Relaxed structures from a DFT study of these cases:
- an O vacancy with added 2 F near the interface of amorphous HfO2 on amorphous InGaZnO4
- an O vacancy near the interface of amorphous HfO2 on amorphous InGaZnO4

They can include metastable forms and reference structures, such as a clean host or a free molecule. Learned potentials proposed many of the starting structures, and made any amorphous part.

A periodic cell (F2Ga20Hf40In20O159Zn20), relaxed in r2SCAN:
261
Lattice="11 0 0 0 11 0 0 0 26.3517" pbc="T T T"
O 7.874 1.048 0.051
O 6.059 8.397 0.109
In 1.725 9.324 0.239
O 4.381 5.71 0.432
O 5.186 0.084 0.455
Ga 0.872 4.341 0.744
O 3.441 8.271 0.665
In 9.523 2.183 0.904
O 10.379 5.606 0.902
Zn 5.242 2.026 0.991
O 0.215 7.974 1.127
O 7.635 9.786 1.533
Zn 6.995 7.522 1.61
O 7.198 5.444 1.704
In 4.839 9.574 1.819
O 0.745 10.312 1.843
In 1.876 1.064 1.919
In 9.704 9.581 1.874
O 0.76 2.872 2.025
O 1.86 5.391 1.979
Zn 7.274 0.605 2.067
O 3.668 2.162 2.184
In 3.651 6.608 2.209
O 6.644 2.436 2.331
Ga 9.01 5.528 2.27
O 8.8 7.478 2.325
Ga 0.667 6.782 2.481
O 9.265 0.873 2.644
O 9.24 3.681 2.686
O 5.365 7.761 2.79
O 3.201 10.456 2.824
Zn 2.963 3.79 2.877
Zn 6.205 4.214 2.903
O 1.999 7.844 3.136
O 5.846 10.873 3.385
O 4.527 4.9 3.46
Ga 1.612 9.631 3.585
Zn 4.228 0.946 3.705
O 10.478 5.956 3.66
Zn 8.155 2.454 3.851
In 0.108 3.866 3.885
O 10.352 9.325 3.937
O 1.238 0.625 4.092
O 7.695 6.005 4.541
In 9.143 7.636 4.538
In 10.205 0.431 4.618
O 2.041 3.996 4.567
In 5.8 7.181 4.755
Ga 6.838 10.389 4.829
O 6.778 3.289 5.011
O 3.682 6.815 4.973
O 7.293 8.663 4.977
O 8.164 0.691 5.208
O 10.24 2.63 5.279
O 3.75 1.742 5.384
O 2.083 9.445 5.444
In 3.668 4.797 5.559
Ga 7.299 4.813 5.887
Zn 5.439 2.173 6.048
In 2.029 0.645 6.087
Ga 3.009 8.018 6.139
O 5.978 0.097 6.316
O 5.666 5.594 6.324
O 9.889 7.594 6.516
O 10.976 10.749 6.498
O 4.772 8.475 6.712
Zn 0.402 8.824 6.759
O 0.167 4.919 7.011
Ga 7.739 0.977 7.074
Ga 10.658 3.131 7.08
O 8.398 4.876 7.378
O 1.844 7.473 7.443
Ga 9.822 6.098 7.541
Ga 4.889 10.148 7.465
O 1.037 1.907 7.597
O 3.291 4.488 7.595
O 9.17 2.134 7.741
O 6.459 2.261 7.683
Zn 5.586 6.971 7.716
O 3.159 10.752 7.715
Zn 1.736 5.605 8.03
O 8.476 10.583 8.042
In 10.398 0.404 8.431
O 7.227 7.254 8.681
O 0.591 9.545 8.845
In 7.806 3.473 8.893
O 5.772 10.397 9.029
Zn 2.089 2.306 9.11
F 10.747 3.609 9.186
O 4.539 6.459 9.245
In 7.592 9.182 9.236
Ga 2.376 10.007 9.235
Ga 4.236 4.534 9.267
O 10.275 6.571 9.34
Zn 5.531 1.393 9.422
O 3.963 2.661 9.55
O 6.106 4.478 9.984
Ga 10.921 8.252 10.01
O 3.639 8.914 9.988
O 2.454 5.412 10.115
O 7.236 1.924 10.212
O 2.109 0.446 10.316
O 10.089 0.917 10.467
In 6.35 6.596 10.539
Ga 3.193 7.148 10.515
O 9.313 8.973 10.542
O 8.75 3.99 10.769
Ga 9.61 5.649 10.845
O 1.534 2.811 10.96
O 1.405 7.885 11.072
O 6.514 8.778 11.074
Ga 4.939 9.822 11.068
O 5.078 0.641 11.267
In 10.465 2.868 11.319
In 8.179 0.649 11.448
Zn 0.715 0.257 11.637
In 3.438 1.815 11.592
Zn 6.939 3.407 11.728
Ga 1.879 4.491 11.689
O 8.182 6.448 11.671
O 0.027 5.022 11.844
O 4.575 6.755 11.876
O 3.635 3.908 12.125
In 8.694 8.429 12.526
O 0.106 9.771 12.641
O 4.259 9.421 12.77
Ga 4.541 5.244 12.897
O 10.757 1.561 13.016
O 7.49 1.972 12.965
Ga 1.028 8.2 12.965
O 8.205 10.427 13.045
O 6.257 4.579 13.172
O 2.558 0.928 13.267
O 10.405 7.26 13.282
O 2.031 6.564 13.409
Zn 5.578 8.325 13.497
O 1.337 3.87 13.574
Zn 7.682 5.893 13.715
F 9.408 4.487 13.941
O 7.283 7.74 13.878
Zn 10.108 10.792 13.919
Hf 0.288 5.558 14.09
Zn 3.254 10.271 14.131
Hf 1.32 2.053 14.397
Hf 7.288 1.001 14.699
O 4.282 5.473 14.735
O 1.834 8.762 14.681
O 5.532 2.255 15.156
Hf 2.988 7.087 15.264
O 4.705 8.165 15.315
Hf 5.715 4.224 15.41
O 8.847 10.9 15.444
O 0.557 0.268 15.459
O 7.421 5.187 15.589
O 5.938 10.793 15.719
O 8.319 2.388 15.763
O 2.76 2.486 15.841
O 1.663 5.587 15.828
O 10.217 5.922 15.829
O 10.987 2.785 15.855
O 3.224 10.667 16.03
Hf 9.165 4.231 16.239
Hf 4.415 1.202 16.55
Hf 9.931 1.138 16.572
Hf 1.278 9.724 16.685
Hf 5.813 9.007 16.779
O 7.485 8.006 16.952
O 2.362 7.829 17.111
O 10.759 8.221 17.101
O 5.455 4.351 17.349
Hf 1.735 3.331 17.446
Hf 0.571 6.381 17.413
O 10.864 4.309 17.649
O 10.455 10.591 17.807
O 5.053 7.406 17.929
O 5.806 1.475 18.022
O 8.298 4.634 17.973
Hf 9.022 8.747 18.138
Hf 6.721 6.123 18.193
O 9.303 1.978 18.309
O 3.445 2.309 18.258
O 2.204 10.261 18.337
O 2.09 5.137 18.536
O 5.05 9.938 18.491
O 7.923 10.392 18.541
O 0.999 1.96 18.623
Hf 3.508 8.5 19.013
Hf 5.2 3.221 19.141
O 8.115 7.19 19.227
Hf 9.823 3.768 19.326
O 10.576 6.12 19.306
Hf 9.658 0.404 19.645
Hf 6.286 0.256 19.731
Hf 2.523 0.837 19.684
O 5.822 5.311 19.736
O 1.645 7.774 19.686
O 9.97 8.978 19.96
O 6.816 2.5 20.152
O 4.529 1.266 20.358
Hf 1.377 5.766 20.357
O 0.506 0.177 20.611
O 8.622 4.766 20.55
O 2.969 9.928 20.607
O 0.414 4.03 20.721
O 4.24 7.602 20.657
O 9.682 2.192 20.771
O 4.156 3.825 20.786
O 8.088 0.169 20.909
Hf 9.253 6.674 20.928
Hf 0.779 9.125 21.045
O 2.25 2.003 21.374
O 5.968 9.919 21.427
Hf 4.662 5.721 21.602
Hf 7.506 3.529 21.741
O 0.152 7.027 21.743
Hf 0.366 2.233 21.888
O 7.905 7.827 21.861
O 2.534 5.926 21.978
Hf 4.107 2.329 22.316
O 6.508 5.197 22.295
Hf 4.171 9.22 22.25
Hf 7.887 9.78 22.389
O 2.072 8.682 22.601
O 10.068 9.557 22.561
O 4.012 0.22 22.831
O 6.139 2.407 22.867
O 8.96 5.652 22.87
O 5.083 7.38 23.084
O 4.141 4.286 23.211
O 8.682 2.911 23.271
O 0.604 0.812 23.453
O 0.386 3.397 23.529
Hf 1.523 6.956 23.453
Hf 7.248 6.723 23.564
O 8.506 0.112 24.003
O 7.243 8.761 24.111
O 3.247 2.118 24.287
Hf 9.68 4.423 24.363
Hf 10.387 10.416 24.376
O 3.961 9.262 24.502
O 6.112 0.303 24.556
Hf 7.286 1.999 24.592
O 0.088 6.021 24.607
O 2.951 6.336 24.695
Hf 4.114 0.239 24.862
O 5.892 5.836 24.885
O 0.606 8.627 24.887
Hf 1.192 2.061 25.013
Hf 3.997 4.345 25.181
O 8.483 6.34 25.272
Hf 4.579 7.416 25.319
O 8.236 3.6 25.64
O 5.565 3.053 25.71
Hf 7.263 10.023 25.788
O 10.778 0.81 25.917
O 10.743 3.348 25.941
Hf 10.153 7.275 25.881
O 9.292 9.247 25.901
O 2.257 3.684 26.02
O 2.373 0.39 26.108
Zn 6.872 4.862 26.252

A periodic cell (F2Ga20Hf40In20O159Zn20), relaxed in r2SCAN:
261
Lattice="11 0 0 0 11 0 0 0 26.3517" pbc="T T T"
O 7.898 1.033 0.071
O 6.045 8.392 0.135
In 1.713 9.308 0.253
O 4.377 5.692 0.426
O 5.176 0.094 0.482
Ga 0.869 4.327 0.719
O 3.43 8.255 0.664
O 10.368 5.584 0.849
In 9.552 2.142 0.895
Zn 5.205 2.032 1.004
O 0.191 7.941 1.148
O 7.628 9.781 1.548
Zn 6.927 7.467 1.627
O 7.157 5.418 1.677
In 4.836 9.562 1.822
In 1.869 1.048 1.893
In 9.677 9.503 1.881
O 0.723 10.283 1.879
O 0.718 2.83 1.98
O 1.812 5.349 2.027
Zn 7.249 0.607 2.063
O 3.631 2.179 2.218
Ga 8.986 5.514 2.183
In 3.621 6.58 2.17
O 8.736 7.434 2.339
O 6.59 2.435 2.357
Ga 0.648 6.78 2.525
O 9.212 3.684 2.607
O 9.216 0.912 2.696
O 5.3 7.742 2.823
O 3.198 10.474 2.816
Zn 6.159 4.22 2.914
Zn 2.961 3.79 2.976
O 2 7.833 3.15
O 5.83 10.867 3.401
O 4.495 4.924 3.513
Ga 1.643 9.636 3.569
Zn 4.224 0.963 3.719
O 10.429 5.937 3.655
Zn 8.148 2.465 3.82
In 0.07 3.848 3.77
O 10.237 9.273 3.959
O 1.193 0.638 4.094
In 10.162 0.363 4.598
O 1.942 3.965 4.639
O 7.537 5.978 4.576
In 9.025 7.579 4.555
In 5.663 7.117 4.795
Ga 6.786 10.344 4.858
O 6.775 3.226 5.029
O 7.18 8.604 5.023
O 3.561 6.732 5.086
O 10.113 2.682 5.18
O 8.148 0.601 5.272
O 3.713 1.786 5.405
O 2.082 9.483 5.411
In 3.538 4.728 5.711
Ga 7.184 4.772 5.914
Zn 5.446 2.11 6.049
In 1.989 0.635 6.085
Ga 2.905 8.029 6.151
O 5.895 0.06 6.323
O 5.519 5.463 6.415
O 9.806 7.543 6.538
O 10.932 10.774 6.517
O 4.672 8.422 6.763
Zn 0.256 8.85 6.821
Ga 10.573 3.138 6.907
Ga 7.761 0.954 7.093
O 8.296 4.899 7.376
O 1.705 7.55 7.439
O 0.954 1.988 7.541
O 0.013 4.833 7.485
Ga 4.79 10.119 7.469
O 6.492 2.22 7.684
Ga 9.672 6.137 7.681
O 3.063 10.731 7.736
O 9.2 2.184 7.769
O 3.07 4.439 7.796
Zn 5.409 6.888 7.78
Zn 1.648 5.77 8.205
O 8.477 10.655 8.183
In 10.43 0.513 8.487
Zn 2.153 2.835 8.742
O 7.093 7.255 8.666
In 7.778 3.469 8.893
O 0.475 9.621 8.875
O 5.726 10.387 9
In 7.495 9.169 9.216
Ga 2.292 9.98 9.276
Zn 5.583 1.337 9.402
O 4.011 2.549 9.356
O 4.429 6.308 9.352
Ga 4.364 4.412 9.502
O 10.132 6.756 9.454
O 3.644 8.885 9.887
O 6.219 4.473 10.041
Ga 10.78 8.427 10.136
O 1.966 5.823 10.166
O 7.224 1.943 10.296
O 9.084 4.024 10.41
O 2.105 0.331 10.46
O 10.094 1.03 10.538
O 1.353 2.935 10.617
In 6.279 6.635 10.572
Ga 3.085 7.245 10.61
O 9.137 9.168 10.639
Ga 9.559 5.715 10.927
Ga 4.848 9.875 11.047
O 1.351 8.24 11.105
O 6.402 8.8 11.073
O 5.039 0.688 11.245
In 8.219 0.495 11.345
In 3.308 1.839 11.345
O 3.703 4.12 11.409
Ga 1.728 4.53 11.459
Zn 0.648 0.314 11.633
O 8.082 6.484 11.665
In 10.18 2.855 11.787
Zn 6.9 3.296 11.79
O 4.495 6.821 11.917
O 10.887 4.961 12.015
In 8.579 8.474 12.638
O 10.897 9.852 12.603
O 4.062 9.468 12.697
O 8.213 2.15 12.816
Ga 4.348 5.189 12.771
Ga 0.969 8.37 12.988
O 0.196 1.628 13.134
O 6.031 4.431 13.121
O 7.926 10.507 13.091
O 10.35 7.363 13.222
O 2.928 1.269 13.338
O 1.889 4.126 13.325
O 1.938 6.751 13.359
Zn 5.397 8.351 13.402
F 8.957 4.898 13.838
Zn 7.265 5.913 13.765
O 7.098 7.774 13.875
Hf 0.268 5.672 14.037
Zn 3.283 10.444 14.13
Zn 10.341 10.86 14.052
Hf 1.732 2.446 14.376
Hf 7.554 1.022 14.626
O 4.186 5.591 14.569
F 10.806 3.744 14.663
O 1.848 8.889 14.67
O 5.903 2.263 15.1
Hf 2.96 7.198 15.186
O 4.675 8.27 15.281
O 0.606 0.04 15.475
Hf 5.312 4.145 15.455
O 9.007 10.945 15.465
O 8.726 2.43 15.667
O 7.078 5.188 15.679
O 1.64 5.679 15.711
O 6.183 10.833 15.731
O 3.425 2.97 15.757
O 10.15 6.07 15.774
O 3.376 10.85 16.003
Hf 8.99 4.423 16.054
O 0.924 2.27 16.233
Hf 4.694 1.226 16.513
Hf 10.193 1.19 16.595
Hf 5.869 9.023 16.721
Hf 1.289 9.675 16.743
O 7.545 8.043 16.901
O 2.404 7.835 17.088
O 10.792 8.219 17.145
Hf 0.548 6.322 17.328
O 10.868 4.225 17.415
O 5.337 4.277 17.415
Hf 1.952 3.313 17.585
O 8.313 4.641 17.894
O 5.093 7.398 17.867
O 10.534 10.617 17.872
O 5.967 1.463 18.072
Hf 6.701 6.074 18.115
O 3.537 2.122 18.215
Hf 9.043 8.731 18.15
O 9.42 1.958 18.307
O 2.288 10.283 18.34
O 2.081 5.183 18.493
O 5.14 9.92 18.473
O 7.997 10.387 18.607
O 1.132 2.188 18.974
Hf 3.561 8.505 18.99
Hf 5.284 3.174 19.197
Hf 9.922 3.79 19.215
O 10.6 6.05 19.221
O 8.098 7.162 19.174
Hf 9.675 0.44 19.664
Hf 2.608 0.822 19.716
O 5.848 5.28 19.707
O 1.682 7.802 19.689
Hf 6.355 0.216 19.761
O 9.981 8.822 19.991
O 6.897 2.506 20.208
Hf 1.401 5.804 20.337
O 4.611 1.262 20.384
O 8.66 4.754 20.437
O 0.513 0.135 20.611
O 4.283 7.575 20.622
O 3.051 9.915 20.614
O 9.707 2.24 20.759
O 4.151 3.799 20.767
O 0.432 4.097 20.756
Hf 9.264 6.659 20.845
O 8.133 0.159 20.966
Hf 0.78 9.105 21.046
O 6.016 9.871 21.434
O 2.324 1.931 21.465
Hf 4.698 5.695 21.56
O 0.166 6.987 21.714
Hf 0.425 2.278 21.84
Hf 7.665 3.546 21.75
O 7.954 7.777 21.874
O 2.571 5.915 21.955
Hf 4.206 9.201 22.245
Hf 4.177 2.317 22.334
O 6.529 5.168 22.262
Hf 7.923 9.733 22.407
O 2.089 8.662 22.594
O 10.089 9.518 22.579
O 4.081 0.202 22.847
O 8.944 5.504 22.803
O 6.225 2.425 22.886
O 5.1 7.349 23.067
O 4.17 4.266 23.199
O 8.79 2.821 23.287
O 0.593 0.814 23.444
Hf 1.556 6.923 23.419
O 0.458 3.398 23.515
Hf 7.261 6.671 23.539
O 8.52 0.068 24.03
O 7.24 8.724 24.121
O 3.291 2.103 24.316
Hf 9.709 4.399 24.349
Hf 10.418 10.406 24.374
O 3.984 9.239 24.5
O 6.135 0.289 24.587
Hf 7.347 1.963 24.569
O 0.113 6.009 24.57
O 2.969 6.318 24.686
Hf 4.138 0.215 24.875
O 5.909 5.825 24.888
O 0.623 8.62 24.896
Hf 1.21 2.048 24.984
Hf 3.994 4.325 25.164
O 8.531 6.332 25.197
Hf 4.598 7.4 25.3
O 8.233 3.597 25.601
O 5.563 3.067 25.747
Hf 10.175 7.259 25.845
Hf 7.285 9.996 25.794
O 10.814 0.783 25.931
O 10.751 3.315 25.915
O 9.304 9.223 25.916
O 2.258 3.68 26.016
O 2.386 0.359 26.121
Zn 6.81 4.761 26.251

A periodic cell (F2Ga20Hf40In20O159Zn20, charge +1, net moment 1 μB), relaxed in r2SCAN:
261
Lattice="11 0 0 0 11 0 0 0 26.3517" pbc="T T T"
O 7.868 1.033 0.051
O 6.041 8.394 0.102
In 1.712 9.31 0.235
O 5.174 0.08 0.475
O 4.349 5.699 0.453
Ga 0.832 4.335 0.727
O 3.422 8.261 0.687
In 9.515 2.15 0.903
O 10.348 5.591 0.878
Zn 5.217 2.017 1.008
O 0.206 7.955 1.123
O 7.614 9.777 1.538
Zn 6.967 7.496 1.592
O 7.164 5.427 1.688
In 4.83 9.562 1.829
In 1.869 1.041 1.914
In 9.686 9.566 1.864
O 0.736 10.289 1.856
O 0.729 2.834 1.986
O 1.817 5.36 1.997
Zn 7.25 0.594 2.067
O 3.644 2.152 2.202
Ga 8.975 5.514 2.241
In 3.62 6.598 2.225
O 6.622 2.422 2.342
O 8.781 7.463 2.289
Ga 0.643 6.775 2.483
O 9.215 3.667 2.642
O 9.244 0.856 2.655
O 5.35 7.745 2.784
O 3.196 10.445 2.837
Zn 2.935 3.775 2.893
Zn 6.184 4.202 2.905
O 1.977 7.822 3.154
O 5.84 10.859 3.405
O 4.499 4.878 3.466
O 10.446 5.937 3.643
Ga 1.614 9.615 3.581
Zn 4.224 0.939 3.715
Zn 8.151 2.439 3.836
In 0.096 3.854 3.789
O 10.333 9.297 3.932
O 1.226 0.623 4.095
O 7.667 5.991 4.487
In 9.124 7.61 4.513
In 10.199 0.383 4.602
O 1.988 3.992 4.589
In 5.789 7.181 4.745
Ga 6.841 10.376 4.841
O 6.775 3.264 5.008
O 3.675 6.814 4.968
O 7.292 8.648 4.995
O 8.181 0.665 5.233
O 10.191 2.638 5.188
O 3.749 1.745 5.394
O 2.082 9.447 5.446
In 3.657 4.79 5.543
Ga 7.285 4.811 5.845
In 2.033 0.631 6.081
Zn 5.453 2.148 6.053
Ga 3.013 8.018 6.138
O 5.994 0.088 6.333
O 5.663 5.595 6.306
O 9.931 7.543 6.466
O 10.975 10.763 6.511
O 4.772 8.476 6.718
Zn 0.397 8.829 6.75
Ga 10.635 3.078 6.925
Ga 7.772 0.965 7.085
O 8.391 4.882 7.316
O 0.112 4.788 7.376
O 1.831 7.476 7.426
Ga 4.904 10.142 7.48
O 1.002 1.936 7.601
O 3.29 4.47 7.567
Ga 9.79 6.107 7.558
O 6.492 2.235 7.691
Zn 5.637 6.975 7.696
O 3.184 10.786 7.72
O 9.219 2.165 7.763
Zn 1.765 5.633 8.059
O 8.51 10.62 8.114
In 10.433 0.444 8.474
O 7.286 7.227 8.663
In 7.796 3.502 8.867
O 0.628 9.605 8.861
Zn 2.135 2.331 9.047
O 5.814 10.396 9.035
Ga 4.269 4.543 9.209
O 4.568 6.468 9.208
In 7.63 9.153 9.235
Ga 2.416 10.04 9.244
O 10.342 6.678 9.293
Zn 5.571 1.392 9.403
O 3.983 2.66 9.515
O 6.132 4.479 9.899
O 2.46 5.448 10.028
Ga 10.968 8.321 10.031
O 3.683 8.943 9.968
O 2.144 0.487 10.321
O 7.25 1.993 10.273
O 9.233 3.978 10.318
O 10.112 0.988 10.516
In 6.367 6.561 10.53
Ga 3.225 7.172 10.478
O 9.338 8.991 10.57
Ga 9.737 5.683 10.742
O 1.349 2.871 10.789
O 6.545 8.734 11.047
O 1.459 7.906 11.054
Ga 4.999 9.829 11.059
O 5.122 0.667 11.256
In 8.227 0.604 11.415
In 3.432 1.804 11.543
Ga 1.866 4.479 11.545
Zn 0.71 0.292 11.601
O 8.254 6.336 11.593
In 10.403 2.92 11.688
Zn 6.695 3.198 11.751
O 0.111 5.129 11.833
O 4.563 6.75 11.829
O 3.605 3.901 11.967
In 8.718 8.373 12.537
O 0.193 9.777 12.607
Ga 4.451 5.228 12.845
O 4.341 9.436 12.761
O 7.679 1.98 12.952
O 6.152 4.544 12.964
Ga 1.096 8.206 12.953
O 8.207 10.384 13.025
O 10.851 1.487 13.109
O 2.683 0.953 13.284
O 10.464 7.282 13.291
O 2.106 6.583 13.388
O 1.415 3.821 13.496
Zn 7.676 5.743 13.479
Zn 5.609 8.268 13.48
F 9.776 4.18 13.788
O 7.286 7.582 13.777
Zn 10.177 10.7 13.917
Hf 0.377 5.551 14.044
Zn 3.372 10.276 14.152
Hf 1.451 2.054 14.425
Hf 7.383 0.984 14.692
O 4.291 5.461 14.668
O 1.911 8.771 14.673
O 7.684 4.664 15.054
O 5.65 2.342 15.18
Hf 3.053 7.078 15.241
O 4.711 8.224 15.281
O 8.956 10.849 15.402
O 0.667 0.235 15.492
Hf 5.799 4.343 15.464
O 10.259 5.861 15.748
O 5.983 10.877 15.741
O 8.466 2.246 15.79
O 1.713 5.579 15.791
O 2.842 2.521 15.874
O 0.114 2.748 15.891
O 3.335 10.681 16.062
Hf 9.257 4.13 16.154
F 6.352 6.303 16.25
Hf 10.036 1.089 16.55
Hf 4.513 1.279 16.552
Hf 1.404 9.681 16.655
Hf 5.75 9.087 16.788
O 7.617 8.657 16.865
O 2.445 7.805 17.108
O 10.837 8.2 17.079
O 5.449 4.229 17.412
Hf 0.61 6.331 17.36
Hf 1.749 3.283 17.481
O 10.907 4.301 17.642
O 8.287 4.67 17.8
O 10.402 10.562 17.867
O 5.827 1.49 18.088
O 5.116 7.529 18.081
Hf 9.146 8.752 18.125
O 9.348 2.043 18.257
O 3.426 2.267 18.314
Hf 6.627 6.075 18.274
O 2.21 10.232 18.357
O 2.1 5.122 18.53
O 0.971 1.879 18.623
O 5.048 10.025 18.551
O 7.978 10.437 18.834
O 8.099 7.217 19.077
Hf 3.523 8.522 19.078
Hf 5.146 3.216 19.216
Hf 9.772 3.862 19.276
O 10.568 6.101 19.262
Hf 9.715 0.561 19.615
Hf 2.496 0.816 19.714
O 1.659 7.763 19.711
Hf 6.198 0.312 19.806
O 5.684 5.275 19.786
O 9.972 8.768 20.027
O 6.788 2.525 20.225
Hf 1.367 5.764 20.348
O 4.494 1.287 20.427
O 8.492 4.856 20.419
O 0.469 0.149 20.616
O 2.961 9.938 20.648
O 0.372 4.047 20.694
O 4.225 7.624 20.738
O 9.623 2.287 20.77
O 4.05 3.817 20.838
Hf 9.243 6.742 20.843
O 8.138 0.148 20.865
Hf 0.753 9.097 21.072
O 2.201 1.984 21.409
O 5.977 9.957 21.495
Hf 4.603 5.705 21.643
O 0.127 6.985 21.748
Hf 7.555 3.592 21.774
O 7.857 7.789 21.84
Hf 0.329 2.294 21.911
O 2.497 5.907 21.991
O 6.45 5.191 22.314
Hf 4.145 9.216 22.303
Hf 4.079 2.341 22.358
Hf 7.875 9.723 22.409
O 2.051 8.664 22.621
O 10.051 9.519 22.573
O 8.894 5.528 22.802
O 3.992 0.223 22.864
O 6.144 2.443 22.884
O 5.065 7.387 23.138
O 4.11 4.287 23.249
O 8.719 2.857 23.275
O 0.548 0.832 23.453
O 0.408 3.433 23.537
Hf 1.494 6.932 23.46
Hf 7.217 6.686 23.563
O 8.488 0.099 23.984
O 7.261 8.739 24.111
O 3.225 2.115 24.32
Hf 9.647 4.427 24.37
Hf 10.369 10.409 24.379
O 3.926 9.262 24.535
O 6.097 0.291 24.568
Hf 7.29 1.977 24.572
O 0.056 6.016 24.603
O 2.918 6.328 24.715
Hf 4.1 0.239 24.89
O 5.875 5.831 24.911
O 0.581 8.621 24.892
Hf 1.168 2.05 25.018
Hf 3.959 4.336 25.213
O 8.488 6.32 25.216
Hf 4.553 7.402 25.336
O 8.19 3.595 25.611
O 5.529 3.053 25.742
Hf 7.246 10.013 25.795
O 10.77 0.78 25.93
O 10.704 3.322 25.927
Hf 10.13 7.273 25.878
O 9.272 9.244 25.908
O 2.218 3.677 26.029
O 2.355 0.383 26.124
Zn 6.797 4.787 26.266
